Relaxed structures: amorphous SiO2/HfO2 with an oxide layer of 50% Ba and 50% Cs

Each slab has the added oxide between SiO2 below and HfO2 above. Learned potentials melted, quenched and relaxed it. DFT then relaxed only its middle, for up to 12 steps.

A slab (Ba4Cs4Hf24O102Si24), relaxed in r2SCAN:
158
Lattice="10.5 0 0 0 10.5 0 0 0 30" pbc="T T F"
O 3.55 8.438 5.14
O 6.117 7.909 5.202
O 0.806 8.001 5.335
O 8.722 7.001 5.373
O 2.307 5.9 5.581
O 5.354 0.035 5.799
O 6.654 5.325 5.843
Si 2.321 7.546 5.762
Si 4.986 8.916 5.827
Si 7.18 6.887 5.932
O 6.625 2.439 6.204
Si 10.06 7.42 6.239
Si 6.469 0.862 6.724
O 7.717 10.283 6.668
O 0.992 3.598 6.775
Si 6.401 3.985 6.785
Si 1.484 5.181 6.83
O 0.138 6.085 7
O 9.618 8.591 7.29
O 4.889 4.062 7.355
O 7.299 7.582 7.418
O 2.421 7.739 7.377
O 4.834 8.659 7.433
Si 8.091 9.01 7.655
O 7.447 4.266 7.984
Si 1.266 2.675 8.11
O 2.571 5.163 8.056
O 0.709 1.144 8.223
Si 3.432 8.661 8.227
O 2.777 10.134 8.22
O 6.251 1.048 8.349
O 2.889 2.609 8.301
Si 3.678 4.028 8.421
Si 1.51 0.057 9.117
O 7.691 9.522 9.16
O 0.614 3.473 9.362
Si 7.586 5.007 9.432
O 9.03 5.789 9.442
O 0.602 9.284 9.551
Si 6.704 0.235 9.716
O 3.507 8.036 9.679
O 6.221 5.92 9.804
O 4.277 4.173 9.896
O 1.313 6.394 9.976
O 2.006 0.673 10.524
Si 10.27 6.055 10.469
O 5.395 10.234 10.551
O 7.644 3.96 10.654
Si 2.583 7.18 10.683
O 7.558 1.069 10.835
Si 4.981 5.345 10.761
Si 0.573 3.365 10.973
Si 0.365 8.726 11.067
O 9.844 7.47 11.154
O 3.716 6.221 11.321
O 10.126 2.11 11.363
O 0.001 4.787 11.464
O 2.043 3.028 11.624
O 1.795 8.214 11.677
Si 2.35 1.439 11.902
O 10.132 9.871 11.894
O 5.662 4.839 12.118
Si 7.239 4.304 12.23
Si 4.905 10.307 12.163
O 3.848 1.1 12.322
Si 10.209 0.883 12.433
Si 7.414 1.324 12.464
Cs 7.303 7.95 12.589
O 4.424 8.957 12.77
O 7.049 2.823 12.876
O 6.249 0.338 12.962
O 8.132 5.323 12.982
O 1.226 1.022 13.055
O 8.826 0.996 13.244
Cs 4.008 3.781 14.426
Cs 9.276 3.663 15.224
Ba 3.828 7.734 15.232
O 1.468 4.153 15.922
Cs 8.475 7.236 16.142
O 6.379 4.309 16.174
O 7.817 1.31 16.313
O 1.697 7.413 16.439
O 3.76 5.549 16.785
O 5.666 7.513 16.792
O 10.108 9.772 16.842
Ba 2.134 1.753 16.907
O 4.743 1.32 17.016
Hf 6.274 2.525 17.152
Hf 1.892 5.364 17.369
Hf 5.634 5.592 17.645
Hf 8.927 0.727 17.817
Hf 0.77 8.538 17.789
O 10.443 1.952 18.153
O 0.145 6.53 18.289
O 2.292 9.727 18.383
O 5.389 3.743 18.51
O 7.483 6.02 18.479
Ba 5.431 9.465 18.547
O 7.578 2.155 18.653
O 1.884 3.625 18.664
O 7.957 9.787 18.917
O 2.39 6.248 19.348
O 0.058 9.404 19.686
O 5.191 6.325 19.759
Hf 0.465 2.796 19.971
O 9.537 4.288 20.114
Hf 0.315 6.067 20.238
Hf 7.307 6.281 20.373
O 3.788 8.804 20.384
Hf 1.958 9.754 20.398
Ba 4.09 3.023 20.457
O 9.194 7.299 20.523
O 9.422 1.428 20.565
Hf 7.841 2.661 20.567
Hf 8.695 9.309 20.648
Hf 3.546 6.915 20.723
O 1.703 1.213 20.844
O 6.885 8.202 21.006
O 6.541 1.271 21.081
O 6.763 4.441 21.078
O 1.379 4.501 21.111
O 1.468 7.823 21.11
O 2.77 2.817 22.698
O 8.02 2.814 22.696
O 2.771 6.305 22.696
O 8.02 6.311 22.696
O 2.774 9.806 22.692
O 8.026 9.808 22.695
O 0.241 2.809 22.887
O 5.491 2.811 22.89
O 0.242 6.308 22.887
O 5.492 6.309 22.892
O 0.246 9.809 22.894
O 5.497 9.807 22.884
Hf 1.357 1.06 23.177
Hf 6.609 1.061 23.172
Hf 1.361 4.56 23.178
Hf 6.61 4.56 23.178
Hf 1.361 8.058 23.174
Hf 6.612 8.058 23.178
Hf 4.023 2.809 24.283
Hf 9.272 2.809 24.281
Hf 4.023 6.307 24.284
Hf 9.274 6.308 24.281
Hf 4.026 9.806 24.276
Hf 9.273 9.808 24.283
O 2.726 1.061 24.648
O 7.974 1.063 24.649
O 2.73 8.059 24.646
O 5.168 1.056 24.697
O 10.417 1.06 24.706
O 2.727 4.566 24.657
O 5.171 4.556 24.708
O 7.978 4.566 24.654
O 10.421 4.556 24.704
O 5.173 8.06 24.704
O 7.98 8.061 24.653
O 10.422 8.056 24.704

A slab (Ba4Cs4Hf24O102Si24), relaxed in r2SCAN:
158
Lattice="10.5 0 0 0 10.5 0 0 0 30" pbc="T T F"
O 10.174 3.996 5.191
O 0.719 6.55 5.258
O 10.313 9.225 5.351
O 7.575 3.194 5.492
O 9.475 1.37 5.582
O 2.319 4.42 5.569
O 6.128 1.006 5.668
O 4.923 3.544 5.843
Si 0.816 5 5.823
Si 9.132 2.937 5.899
Si 0.765 8.012 5.962
O 2.261 8.677 6.022
O 4.152 6.164 6.111
Si 10.264 0.127 6.236
Si 6.217 2.586 6.17
O 5.412 8.695 6.245
Si 3.755 4.588 6.342
O 3.888 0.28 6.422
O 1.303 0.606 6.451
Si 5.433 10.312 6.563
Si 2.505 10.096 6.824
Si 4.936 7.294 6.988
O 0.504 5.069 7.421
O 6.242 6.45 7.435
O 9.269 3.171 7.503
O 0.287 7.834 7.506
O 9.679 10.195 7.698
O 6.409 2.52 7.795
O 3.454 4.271 7.906
O 8.171 8.088 7.856
O 6.099 10.469 8.046
Si 9.75 4.507 8.288
O 4.032 7.667 8.292
Si 9.619 8.668 8.256
O 1.295 2.664 8.434
O 8.523 5.543 8.414
Si 7.463 6.754 8.428
O 2.544 9.824 8.416
Si 6.594 1.3 8.856
Si 2.428 3.558 8.949
Si 3.343 8.754 9.303
O 8.052 0.89 9.501
O 9.964 8.325 9.786
O 9.842 4.275 9.91
O 6.903 6.927 9.931
O 1.891 4.796 9.999
O 5.779 1.679 10.211
O 3.379 2.846 10.165
O 2.477 7.829 10.321
O 4.192 9.691 10.345
Si 0.613 4.224 10.852
O 7.07 9.38 10.899
Si 8.064 0.172 10.961
Ba 4.876 5.148 11.065
O 0.93 2.68 11.334
Si 7.049 7.8 11.335
Si 9.827 8.504 11.367
Si 2.538 2.537 11.518
O 9.49 10.1 11.502
Si 6.027 1.751 11.849
Si 3.873 10.291 11.822
O 8.603 7.6 11.919
Si 2.252 7.848 11.918
O 2.769 0.998 11.955
O 7.582 1.248 12.076
O 0.684 8.185 12.19
O 0.544 5.032 12.278
O 5.935 7.216 12.263
O 5.693 3.162 12.438
O 5.171 0.462 12.489
O 2.718 6.433 12.547
O 2.852 3.756 12.616
O 3.141 9.044 12.63
Si 1.943 5.071 13.168
Cs 0.224 0.703 13.833
Cs 7.616 5.943 14.594
O 1.921 5.172 14.72
Cs 4.019 2.817 15.672
Ba 3.274 8.25 15.705
O 0.973 2.189 16.011
O 5.637 7.449 16.023
O 9.785 6.851 16.195
O 2.953 0.081 16.842
Cs 7.714 0.528 16.777
O 0.089 9.763 16.82
Ba 0.563 4.697 16.877
Hf 1.137 0.92 17.392
O 1.657 7.266 17.734
Hf 10.125 7.982 17.652
O 5.316 1.54 17.933
Hf 6.12 7.359 17.858
O 7.236 5.698 17.968
O 8.002 8.311 18.207
O 4.443 8.716 18.175
O 10.046 1.99 18.495
Hf 4.1 0.245 18.589
O 2.546 1.922 18.616
O 4.372 6.171 18.73
O 9.966 5.95 19.007
Hf 2.974 7.694 19.18
O 2.287 9.623 19.404
O 9.906 9.294 19.575
O 6.379 10.093 19.585
Hf 7.968 5.757 19.801
O 6.566 7.229 20.166
Hf 7.87 9.087 20.178
O 6.503 4.539 20.325
Ba 6.284 2.045 20.388
Hf 9.95 2.272 20.38
O 1.046 3.855 20.404
Hf 2.602 2.451 20.493
O 1.319 7.443 20.547
Hf 4.987 5.761 20.582
O 3.894 0.915 20.779
O 0.998 1.06 20.813
Hf 0.318 5.748 20.784
Hf 0.908 9.501 20.778
O 9.097 4.182 20.942
O 8.758 0.695 20.987
O 3.83 4.056 20.977
O 3.862 7.42 21.037
O 9.05 7.24 21.051
O 2.285 2.328 22.631
O 7.536 2.33 22.635
O 2.276 5.814 22.634
O 7.526 5.814 22.635
O 2.283 9.318 22.632
O 7.535 9.318 22.633
O 4.81 2.323 22.828
O 10.059 2.32 22.825
O 4.802 5.822 22.834
O 10.053 5.816 22.83
O 4.805 9.319 22.829
O 10.059 9.315 22.822
Hf 3.695 0.572 23.117
Hf 8.946 0.567 23.115
Hf 3.689 4.071 23.12
Hf 8.936 4.067 23.121
Hf 3.689 7.569 23.121
Hf 8.941 7.565 23.118
Hf 1.027 2.319 24.213
Hf 6.278 2.322 24.218
Hf 1.022 5.814 24.217
Hf 6.273 5.82 24.221
Hf 1.026 9.315 24.213
Hf 6.276 9.319 24.215
O 2.317 0.571 24.582
O 5.129 0.571 24.643
O 7.569 0.572 24.582
O 10.378 0.565 24.64
O 2.313 4.068 24.591
O 5.122 4.071 24.649
O 7.563 4.071 24.596
O 10.371 4.066 24.647
O 2.314 7.567 24.588
O 7.566 7.567 24.586
O 10.374 7.568 24.645
O 5.124 7.574 24.651

A slab (Ba4Cs4Hf24O102Si24), relaxed in r2SCAN:
158
Lattice="10.5 0 0 0 10.5 0 0 0 30" pbc="T T F"
O 3.506 0.895 5.12
O 6.03 0.002 5.247
O 8.492 1.073 5.348
O 0.724 1.404 5.27
O 3.828 8.836 5.559
Si 4.524 10.298 5.783
Si 2.151 1.126 6.003
Si 9.848 1.529 6.127
O 1.508 7.546 6.12
Si 7.138 0.727 6.193
O 4.62 3.964 6.232
O 7.426 4.479 6.176
O 1.972 4.996 6.329
O 9.909 5.659 6.41
O 9.697 3.078 6.534
Si 2.565 8.672 6.603
O 1.912 10.171 6.725
O 6.497 2.115 6.763
Si 6.124 3.7 6.835
Si 0.924 6.165 6.794
O 2.488 2.455 6.899
Si 3.104 3.962 6.899
Si 8.919 4.444 6.882
O 4.598 0.019 7.421
O 9.974 0.565 7.441
O 7.571 10.186 7.376
O 3.237 8.404 8.078
Si 8.942 10.105 8.259
O 6.092 4.233 8.378
O 3.309 4.565 8.364
O 0.801 6.593 8.364
O 8.658 4.427 8.501
O 9.435 8.549 8.493
Si 4.135 9.627 8.706
O 5.597 9.121 9.251
Si 0.064 7.691 9.364
Si 7.323 4.324 9.482
O 8.16 0.03 9.657
O 3.411 0.063 9.786
Si 3.571 4.15 9.909
O 4.005 2.594 10.116
O 1.336 8.393 10.123
Cs 0.115 2.55 10.241
Si 6.684 9.901 10.198
O 7.412 3.027 10.448
O 4.712 5.131 10.491
O 7.373 5.623 10.455
O 9.571 7.343 10.589
O 2.204 4.525 10.703
O 5.738 0.579 10.839
Si 4.182 1.121 10.803
O 7.212 8.728 11.181
O 3.706 7.482 11.27
Si 2.127 7.936 11.486
Si 8.665 8.167 11.681
Si 4.48 6.115 11.752
O 3.283 1.04 12.141
Si 7.379 2.755 12.131
Si 7.383 5.714 12.1
O 1.369 6.636 12.112
O 8.597 1.618 12.304
Si 1.905 5.067 12.268
O 9.399 9.433 12.329
O 0.643 0.788 12.523
O 5.885 6.247 12.516
O 2.167 9.133 12.558
O 7.865 4.283 12.664
O 8.318 6.923 12.68
O 5.991 2.441 12.787
O 3.472 5.382 12.8
Si 2.111 0.228 13.015
Si 9.587 0.469 13.005
O 1.141 4.034 13.111
O 9.374 0.345 14.544
O 2.447 0.386 14.542
Ba 3.753 3.033 14.488
Cs 6.445 0.16 15.106
Ba 3.106 7.394 15.14
Cs 9.622 8.234 15.699
O 3.112 5.037 15.766
O 4.826 2.223 16.635
O 4.633 8.579 16.574
Cs 8.774 4.911 16.72
Ba 9.964 1.312 16.917
O 7.715 2.263 16.888
O 1.308 6.864 17.048
Ba 3.165 0.398 17.166
O 1.507 2.976 17.371
Hf 2.177 4.98 17.462
O 7.15 7.248 17.641
Hf 6.207 2.667 17.971
Hf 5.18 7.755 18.313
O 1.131 9.717 18.319
O 3.453 6.513 18.358
O 9.028 9.835 18.37
O 6.685 4.438 18.654
Hf 1.769 7.832 18.829
O 0.345 4.751 18.869
O 3.159 4.132 19.047
Hf 8.225 8.101 19.065
O 3.592 8.996 19.121
O 6.448 9.102 19.227
O 10.288 7.644 19.424
O 6.249 1.483 19.541
Hf 1.446 2.918 19.494
O 10.46 1.546 19.616
O 2.85 1.427 19.675
Hf 10.361 10.132 19.938
O 5.333 6.56 20.121
O 8.298 6.583 20.376
Hf 6.878 5.103 20.538
Hf 3.612 5.482 20.471
O 1.839 6.594 20.477
Hf 10.303 5.696 20.562
Hf 3.259 10.312 20.628
Hf 6.781 10.491 20.615
O 8.579 9.517 20.925
O 1.53 9.419 20.995
O 1.468 4.087 21.113
O 5.094 4.18 21.117
O 8.692 4.235 21.05
O 5.078 9.719 21.192
O 3.341 0.156 22.718
O 6.845 0.157 22.72
O 10.346 0.158 22.714
O 3.332 5.408 22.71
O 6.837 5.407 22.706
O 10.347 5.407 22.71
O 3.344 2.88 22.911
O 6.848 2.882 22.908
O 10.346 2.881 22.913
O 3.34 8.132 22.912
O 6.841 8.131 22.903
O 10.34 8.132 22.906
Hf 1.595 3.998 23.199
Hf 5.094 3.997 23.192
Hf 8.598 3.996 23.195
Hf 1.59 9.249 23.199
Hf 5.092 9.248 23.202
Hf 8.592 9.249 23.198
Hf 3.345 1.411 24.302
Hf 6.847 1.414 24.302
Hf 10.346 1.409 24.302
Hf 3.338 6.659 24.296
Hf 6.839 6.661 24.291
Hf 10.34 6.663 24.295
O 1.593 0.118 24.674
O 5.095 0.118 24.675
O 8.599 0.118 24.672
O 1.597 2.56 24.729
O 5.098 2.561 24.721
O 8.595 2.561 24.729
O 1.591 5.369 24.672
O 5.087 5.368 24.661
O 8.591 5.37 24.662
O 1.587 7.811 24.725
O 5.092 7.808 24.724
O 8.588 7.811 24.723

A slab (Ba4Cs4Hf24O102Si24), relaxed in r2SCAN:
158
Lattice="10.5 0 0 0 10.5 0 0 0 30" pbc="T T F"
O 3.889 1.062 5.348
O 4.682 3.587 5.264
O 5.248 6.187 5.341
O 7.399 4.626 5.376
O 4.439 8.883 5.438
O 2.062 2.992 5.701
O 0.279 1.008 5.781
Si 5.783 4.693 5.759
Si 3.622 2.554 5.987
O 9.86 3.636 5.952
O 8.658 9.953 6.037
O 9.553 6.292 6.11
Si 5.192 7.603 6.136
Si 4.602 10.347 6.145
O 6.201 0.14 6.313
Si 0.587 2.57 6.273
Si 8.778 4.847 6.276
O 6.732 8.081 6.413
O 0.325 8.695 6.548
Si 10.162 10.208 6.578
Si 7.301 9.563 6.816
Si 10.303 7.266 7.202
O 5.727 4.439 7.352
O 4.367 7.405 7.506
O 3.867 2.398 7.607
O 4.069 10.345 7.691
O 8.222 4.952 7.823
O 1.017 6.368 7.817
O 0.714 2.523 7.888
O 10.142 0.188 8.132
O 9.318 7.638 8.446
O 7.586 9.566 8.418
Si 6.739 4.906 8.509
Si 4.22 1.172 8.633
Si 10.347 1.604 8.899
O 3.379 5.594 8.867
Si 4.479 6.776 8.98
O 5.801 1.136 9.125
Si 1.846 6.021 9.128
O 8.745 1.867 9.223
O 6.002 6.21 9.167
Si 6.744 10.379 9.569
O 6.916 3.832 9.694
O 1.671 7.539 9.691
O 3.354 1.577 9.915
O 9.602 3.89 10.105
Si 9.338 7.675 10.146
O 1.413 4.913 10.2
O 0.699 1.361 10.259
Si 8.234 3.045 10.268
O 5.729 9.289 10.264
O 4.054 7.547 10.378
O 2.511 9.845 10.54
O 7.838 7.82 10.743
Si 2.633 8.264 10.728
Si 2.16 0.901 10.754
O 9.814 6.277 10.794
Si 0.018 4.831 11.031
O 7.63 10.443 10.97
O 10.224 8.746 11.065
Si 6.889 8.972 11.435
O 7.917 2.69 11.771
O 2.046 7.92 12.201
O 2.311 1.4 12.279
Cs 5.336 1.815 12.513
O 0.142 4.329 12.519
Si 0.492 8.508 12.513
O 6.452 8.708 12.91
O 0.775 10.024 13.126
Ba 9.651 2.084 13.396
Cs 8.111 5.959 13.359
Cs 4.45 6.676 13.491
Si 2.094 0.417 13.605
O 10.388 7.611 13.654
O 3.394 10.092 13.928
O 1.499 1.428 14.734
Cs 1.633 4.487 15.01
O 8.884 3.863 15.295
O 4.862 4.29 15.313
Ba 1.243 8.141 15.808
Ba 4.96 9.676 15.933
O 10.245 10.284 16.451
O 3.842 7.306 16.645
O 7.595 9.292 16.555
O 2.602 10.015 16.664
Hf 1.628 1.098 16.786
O 3.173 2.416 16.929
Hf 4.811 3.493 16.97
O 6.712 2.597 17.145
Hf 8.657 3.525 17.107
Si 9.005 9.612 17.221
O 10.332 2.47 17.385
O 1.444 6.001 17.823
O 9.527 8.12 17.823
Ba 6.853 7.062 17.919
O 4.786 5.091 18.277
O 8.89 5.192 18.313
Hf 3.325 6.678 18.391
O 5.506 10.443 18.52
O 8.706 0.095 18.607
O 1.357 0.687 18.85
Hf 6.596 1.504 18.988
Hf 0.158 6.916 19.034
O 1.921 8.082 19.164
Hf 10.186 1.761 19.324
O 8.267 2.701 19.276
O 4.675 7.849 19.308
O 5.208 2.726 19.563
O 7.104 8.347 20.118
Hf 5.245 9.431 20.236
Hf 8.855 4.442 20.322
Hf 5.066 4.57 20.319
Hf 1.58 9.737 20.251
O 10.465 3.27 20.421
O 10.32 8.465 20.38
Hf 8.63 9.473 20.407
O 6.902 5.311 20.631
O 3.504 5.658 20.645
O 10.17 5.881 20.679
O 3.438 10.352 20.722
O 6.934 0.438 20.751
O 10.302 0.408 20.837
O 1.639 4.402 22.427
O 5.137 4.402 22.426
O 8.633 4.403 22.429
O 1.648 9.652 22.423
O 5.149 9.652 22.428
O 8.644 9.654 22.424
O 1.641 1.681 22.617
O 5.142 1.68 22.624
O 8.641 1.684 22.621
O 1.642 6.93 22.621
O 5.144 6.931 22.623
O 8.643 6.931 22.622
Hf 3.391 0.567 22.907
Hf 6.892 0.567 22.91
Hf 10.391 0.569 22.903
Hf 3.392 5.818 22.908
Hf 6.891 5.816 22.911
Hf 10.391 5.818 22.91
Hf 1.639 3.153 24.01
Hf 5.138 3.155 24.012
Hf 8.638 3.154 24.014
Hf 1.645 8.405 24.009
Hf 5.146 8.404 24.013
Hf 8.645 8.405 24.011
O 3.386 2.009 24.433
O 6.89 2.007 24.438
O 10.391 2.006 24.434
O 6.882 4.449 24.387
O 10.384 4.449 24.384
O 3.387 4.452 24.384
O 3.394 7.261 24.433
O 6.896 7.257 24.438
O 10.395 7.258 24.437
O 3.396 9.703 24.384
O 6.897 9.7 24.386
O 10.394 9.7 24.376

A slab (Ba4Cs4Hf24O102Si24), relaxed in r2SCAN:
158
Lattice="10.5 0 0 0 10.5 0 0 0 30" pbc="T T F"
O 6.337 0.711 5.234
O 6.951 3.549 5.165
O 4.456 2.57 5.535
O 8.089 6.135 5.49
O 9.718 8.455 5.547
Si 6.037 2.273 5.676
O 7.079 8.586 5.717
O 1.895 8.942 5.699
O 0.237 0.528 5.842
Si 7.242 4.876 6.137
Si 8.378 7.651 6.082
Si 0.393 9.435 6.141
O 2.039 2.406 6.172
O 3.613 6.975 6.226
O 4.548 9.423 6.206
Si 6.135 9.835 6.156
O 5.799 5.492 6.531
Si 3.227 8.515 6.554
Si 0.662 1.818 6.748
O 9.952 2.892 6.663
Si 3.451 2.865 6.791
O 3.433 4.455 7.073
Si 4.321 5.8 7.097
O 6.229 2.314 7.274
O 8.01 4.345 7.482
O 8.595 7.397 7.67
O 6.647 10.227 7.653
O 0.296 9.447 7.754
Si 8.977 3.139 7.945
O 2.76 8.645 8.128
O 3.767 2.085 8.208
Si 6.831 1.205 8.274
O 0.946 1.65 8.358
O 8.358 1.677 8.377
O 4.397 6.359 8.593
Si 1.286 8.733 8.815
O 0.512 7.299 8.992
Si 9.353 7.21 9.112
O 9.874 3.484 9.255
O 5.87 1.15 9.544
Si 4.296 1.577 9.649
Si 0.701 2.65 9.613
O 8.843 5.791 9.724
O 3.11 0.512 9.908
O 1.873 3.64 10.083
O 6.209 5.493 10.127
Si 4.778 6.259 10.185
O 8.84 8.314 10.2
O 1.244 9.431 10.292
O 0.559 1.459 10.737
Si 1.812 0.349 10.82
Si 7.658 5.402 10.784
O 4.968 7.733 10.854
O 3.736 5.285 10.97
O 4.449 2.316 11.093
Si 2.357 4.51 11.422
O 7.892 3.969 11.474
Si 8.361 8.091 11.77
O 4.965 10.316 11.84
O 7.813 6.554 11.929
O 1.331 5.54 12.026
O 7.075 9.055 11.981
Si 5.429 8.738 12.122
Si 5.124 1.365 12.276
O 2.135 0.56 12.381
Ba 9.208 0.559 12.514
O 6.673 1.8 12.546
O 2.504 3.347 12.613
O 9.468 8.438 12.827
Si 7.412 3.279 12.961
Si 2.58 1.884 13.347
Ba 9.832 5.421 13.412
O 4.958 8.21 13.516
O 4.192 1.608 13.593
O 8.839 2.797 13.57
O 6.546 4.271 13.774
Cs 2.225 8.974 14.587
O 1.714 1.727 14.65
Ba 3.174 5.477 14.958
O 0.656 5.586 15.556
Cs 6.962 9.645 15.912
Cs 6.384 6.005 16.005
Ba 0.009 2.54 16.331
O 3.562 7.506 16.474
O 3.622 4.133 16.924
O 8.808 1.035 17.115
Cs 3.846 1.201 17.124
O 8.973 4.528 17.165
O 9.111 7.521 17.242
Hf 10.309 5.982 17.263
O 5.179 9.282 18.219
Hf 3.648 8.052 18.322
O 1.491 5.974 18.48
O 2.103 9.339 18.54
O 1.701 2.831 18.557
O 6.946 2.613 18.731
Hf 3.019 4.47 18.702
O 6.983 6.124 18.809
O 4.162 6.158 18.916
Hf 8.467 1.035 18.996
Hf 8.092 4.306 19.035
O 7.683 9.605 18.96
Hf 8.414 7.725 19.179
O 9.516 5.792 19.449
O 9.439 2.928 19.628
O 10.306 0.568 19.654
O 4.769 0.826 20.041
O 4.5 3.964 20.032
O 10.142 8.147 20.061
Hf 5.866 9.654 20.142
Hf 1.128 9.616 20.213
Hf 0.811 2.42 20.26
Hf 5.618 6.188 20.338
Hf 5.757 2.465 20.41
Hf 0.753 6.291 20.395
O 4.718 8.022 20.417
O 1.665 4.402 20.732
O 7.241 0.893 20.817
O 7.069 4.379 20.822
O 7.185 7.739 20.819
O 2.018 7.779 20.829
O 1.992 0.87 20.862
O 0.721 2.6 22.459
O 5.969 2.6 22.466
O 0.721 6.101 22.46
O 5.97 6.1 22.466
O 0.721 9.599 22.461
O 5.971 9.599 22.465
O 3.248 2.595 22.661
O 8.496 2.595 22.661
O 3.248 6.095 22.659
O 8.497 6.096 22.66
O 3.249 9.595 22.657
O 8.498 9.594 22.661
Hf 2.136 0.845 22.945
Hf 2.135 4.345 22.944
Hf 7.384 4.345 22.95
Hf 2.135 7.845 22.943
Hf 7.384 7.845 22.95
Hf 7.385 0.844 22.95
Hf 9.973 2.594 24.045
Hf 4.72 6.094 24.05
Hf 9.972 6.095 24.046
Hf 4.72 9.593 24.049
Hf 9.973 9.593 24.047
Hf 4.721 2.594 24.05
O 0.767 0.849 24.417
O 6.016 0.847 24.422
O 0.767 4.346 24.416
O 6.016 4.347 24.424
O 0.768 7.848 24.418
O 6.016 7.848 24.424
O 3.576 0.845 24.472
O 8.828 0.844 24.473
O 3.575 4.346 24.472
O 8.828 4.345 24.472
O 3.575 7.845 24.471
O 8.827 7.844 24.474

A slab (Ba4Cs4Hf24O102Si24), relaxed in r2SCAN:
158
Lattice="10.5 0 0 0 10.5 0 0 0 30" pbc="T T F"
O 7.549 8.555 5.161
O 9.002 6.321 5.343
O 10.416 8.448 5.298
O 5.518 10.246 5.506
O 6.22 2.295 5.693
Si 8.935 7.883 5.702
O 3.552 1.296 5.803
O 8.865 1.651 5.886
O 2.268 9.375 5.915
O 0.997 1.225 6.031
O 2.024 6.709 5.955
O 0.493 4.634 6.101
Si 5.123 1.172 6.183
O 8.237 4.099 6.152
Si 1.264 8.144 6.202
Si 6.49 9.203 6.24
Si 2.34 0.419 6.437
Si 7.66 2.62 6.405
Si 9.44 5.14 6.371
Si 1.809 5.321 6.822
Si 10.136 1.412 6.856
O 3.163 4.462 7.124
O 5.609 8.139 7.096
O 8.773 8.165 7.311
O 7.305 10.165 7.288
O 9.89 0.076 7.734
O 5.156 1.197 7.821
O 9.471 5.821 7.848
O 0.75 8.021 7.751
O 10.246 2.674 7.885
O 2.434 0.303 8.047
O 7.465 2.416 8.009
Si 8.641 9.618 8.013
O 1.423 5.681 8.374
O 5.323 3.706 8.521
Si 4.047 4.688 8.516
O 4.529 6.225 8.527
Si 0.167 6.698 8.547
Si 5.025 7.752 8.572
Si 6.013 2.256 8.718
O 3.753 8.69 8.988
Si 2.939 10.051 9.388
Si 10.28 2.866 9.495
O 6.263 7.789 9.645
O 8.375 9.483 9.581
O 1.328 2.602 9.945
O 3.366 4.286 9.944
O 10.257 7.225 9.983
O 9.946 4.374 10.086
O 4.028 0.376 10.231
O 6.102 1.823 10.265
O 9.243 1.903 10.255
O 1.619 9.81 10.297
Si 7.269 8.751 10.496
Si 2.336 3.453 10.892
Si 5.371 0.623 11.116
O 6.315 9.807 11.22
Si 9.794 7.493 11.505
O 8.194 7.895 11.539
O 1.497 4.604 11.703
Si 10.37 4.581 11.672
Si 1.056 10.046 11.825
Si 9.254 1.774 11.921
Cs 6.561 4.905 11.894
O 2.994 2.483 11.968
O 10.486 0.699 12.093
O 0.286 8.6 12.147
O 9.863 6.028 12.224
O 9.784 3.293 12.43
O 4.873 0.92 12.604
O 7.902 1.458 12.619
O 2.384 10.403 12.688
Si 3.307 1.261 13.056
Cs 2.968 6.927 13.159
O 5.364 5.703 14.283
Cs 7.393 9.338 14.462
O 3.25 1.623 14.556
Ba 7.067 2.808 14.936
O 10.097 9 15.562
O 8.748 4.357 15.662
O 3.279 7.257 15.96
Hf 5.01 6.36 16.089
O 5.855 1.041 16.35
O 8.543 1.225 16.431
O 1.079 4.528 16.502
Ba 3.858 9.973 16.529
Ba 3.066 3.099 16.622
O 6.016 7.915 16.717
Ba 0.798 7.114 16.802
Hf 9.943 10.4 16.826
O 1.309 0.798 16.956
Hf 9.813 4.026 17.212
O 5.029 4.878 17.398
Hf 7.03 1.047 17.956
O 8.123 9.592 18.012
O 7.913 3.122 18.215
O 9.827 5.683 18.357
O 10.385 2.457 18.554
O 0.106 9.712 18.625
O 5.592 9.976 18.619
O 5.525 2.438 18.691
O 7.235 6.211 18.688
Hf 6.697 8.179 18.661
Hf 6.446 4.383 18.916
Hf 1.298 0.963 18.997
O 2.785 10.016 19.126
O 2.643 2.469 19.212
O 8.123 0.922 19.902
Cs 2.463 5.957 19.879
Hf 9.261 9.62 20.135
Hf 4.294 2.573 20.223
Hf 9.133 2.755 20.178
Hf 9.029 6.14 20.174
O 5.22 7.902 20.236
O 7.988 8.062 20.224
Hf 4.352 9.654 20.189
O 7.865 4.369 20.436
O 5.124 4.338 20.529
O 0.115 0.86 20.683
O 10.4 4.389 20.705
O 10.425 7.762 20.651
O 5.138 0.868 20.782
O 3.995 2.608 22.322
O 9.247 2.612 22.312
O 3.997 6.105 22.321
O 9.248 6.104 22.311
O 4 9.605 22.319
O 9.251 9.604 22.311
O 1.275 2.6 22.513
O 6.522 2.604 22.516
O 1.275 6.1 22.515
O 6.524 6.103 22.517
O 1.278 9.601 22.51
O 6.525 9.603 22.512
Hf 0.165 0.849 22.795
Hf 5.412 0.852 22.805
Hf 0.162 4.35 22.798
Hf 5.41 4.354 22.806
Hf 0.165 7.849 22.796
Hf 5.413 7.853 22.805
Hf 2.746 2.599 23.905
Hf 8 2.603 23.899
Hf 2.747 6.099 23.905
Hf 8.001 6.101 23.9
Hf 2.747 9.599 23.903
Hf 8.001 9.601 23.897
O 1.601 0.848 24.327
O 4.043 0.853 24.277
O 6.856 0.852 24.326
O 9.295 0.855 24.265
O 1.6 4.348 24.328
O 4.041 4.354 24.28
O 6.853 4.353 24.33
O 9.293 4.355 24.272
O 1.601 7.851 24.327
O 4.043 7.852 24.276
O 6.855 7.854 24.327
O 9.295 7.851 24.267
